Relaxed point defects in MgB2C2 (Cmce)

Each is one defect in a periodic cell, named by the atoms that it adds and removes. Nearby atoms may have rearranged, and its site needn't be the most stable one. Unless it was free, the lattice is the bulk crystal's, which may come from another functional.

C in place of one B atom (B47C49Mg24, charge +1), loosely relaxed in r2SCAN:
120
Lattice="-5.4407 -4.7144 7.4132 -5.4407 4.7144 -7.4132 0 -9.4287 -7.4132" pbc="T T T"
C -5.428 -5.469 -13.11
B -5.413 -3.906 -13.13
Mg -5.475 -2.613 -11.166
Mg -5.446 -6.811 -11.027
C -6.801 -1.643 -9.463
C -4.096 -1.64 -9.465
B -5.448 -0.823 -9.458
C -5.446 0.76 -9.427
B -8.164 -5.599 -9.265
B -2.727 -5.6 -9.28
B -6.841 -3.207 -9.296
B -4.054 -3.205 -9.307
B -6.836 -7.922 -9.226
B -4.047 -7.924 -9.245
C -6.796 -6.356 -9.068
C -4.091 -6.356 -9.078
B -5.444 -5.536 -9.077
C -5.446 -3.954 -9.101
Mg -5.437 -2.09 -7.491
Mg -5.41 -7.329 -7.37
Mg -7.091 -4.706 -7.42
Mg -3.78 -4.707 -7.423
Mg -5.44 2.072 -7.342
C -6.791 -3.076 -5.75
C -4.086 -3.08 -5.759
C -9.454 -7.838 -5.665
C -1.328 -7.792 -5.733
C -5.453 -5.493 -5.703
B -5.445 -3.9 -5.742
C -8.161 -10.062 -5.558
C -2.714 -10.125 -5.56
C -8.152 -8.574 -5.566
B -2.717 -8.554 -5.56
B -9.459 -6.249 -5.575
B -6.857 -6.245 -5.556
B -1.382 -6.227 -5.589
C -8.158 -5.416 -5.56
C -2.717 -5.418 -5.565
B -8.157 -3.827 -5.556
B -2.716 -3.837 -5.567
B -6.827 -1.504 -5.592
B -4.045 -1.509 -5.599
C -8.157 -0.693 -5.555
C -2.716 -0.69 -5.561
C -6.854 -7.834 -5.461
B -4.051 -6.227 -5.533
B -6.828 3.204 -5.521
B -4.053 3.225 -5.516
C -5.441 -10.186 -5.421
B -5.46 -8.623 -5.404
C -4.104 -7.792 -5.386
C -5.433 -0.751 -5.404
B -5.431 0.836 -5.365
C -6.788 1.645 -5.366
C -4.072 1.66 -5.364
Mg -5.439 -2.628 -3.783
Mg -7.073 -9.416 -3.679
Mg -3.787 -9.426 -3.706
Mg -9.234 -4.71 -3.7
Mg -1.664 -4.705 -3.702
Mg -7.093 -0.004 -3.7
Mg -3.785 -0.01 -3.708
Mg -5.41 -6.77 -3.619
C -6.798 -11.072 -2.062
B -5.443 -10.254 -2.059
C -6.797 -1.643 -2.053
C -4.092 -1.643 -2.05
C -4.093 -11.069 -2.047
C -5.445 -8.668 -2.042
B -5.443 -0.825 -2.049
C -5.444 0.759 -2.021
B -6.838 -12.637 -1.887
B -4.05 -12.634 -1.874
C -8.168 -8.735 -1.873
C -2.726 -8.738 -1.852
B -8.167 -5.6 -1.854
C -8.165 -4.024 -1.854
B -6.838 -3.208 -1.89
B -4.051 -3.21 -1.885
C -2.722 0.69 -1.857
B -6.839 -7.917 -1.833
B -4.052 -7.922 -1.825
B -2.725 -5.6 -1.85
C -2.726 -4.023 -1.849
B -9.491 -3.209 -1.82
B -1.399 -3.21 -1.813
B -8.162 -0.888 -1.847
B -2.724 -0.888 -1.849
C -8.163 0.693 -1.839
C -6.798 -6.356 -1.66
C -4.094 -6.358 -1.655
B -5.446 -5.538 -1.655
C -5.446 -3.956 -1.687
C -9.533 -1.644 -1.65
C -1.357 -1.645 -1.647
Mg -5.47 -11.491 -0.091
Mg -5.433 -2.096 -0.095
Mg -7.097 -4.713 -0.003
Mg -3.787 -4.719 0.004
Mg -9.247 0.004 -0.031
Mg -1.651 0.003 -0.003
Mg -5.446 -7.336 0.077
C -5.439 -5.463 1.698
B -5.443 -3.877 1.663
C -4.085 -3.068 1.665
C -6.798 -3.048 1.661
B -6.822 -1.482 1.813
B -4.041 -1.509 1.815
B -6.828 -6.221 1.888
B -4.046 -6.218 1.895
B -8.155 -3.824 1.854
B -2.717 -3.832 1.856
C -5.419 -10.208 1.992
B -5.43 -8.615 2.035
C -6.787 -7.795 2.043
C -4.082 -7.789 2.053
Mg -5.439 -2.64 3.638
Mg -5.444 -6.807 3.788
C -5.445 -3.955 5.743
B -5.446 -5.543 5.762
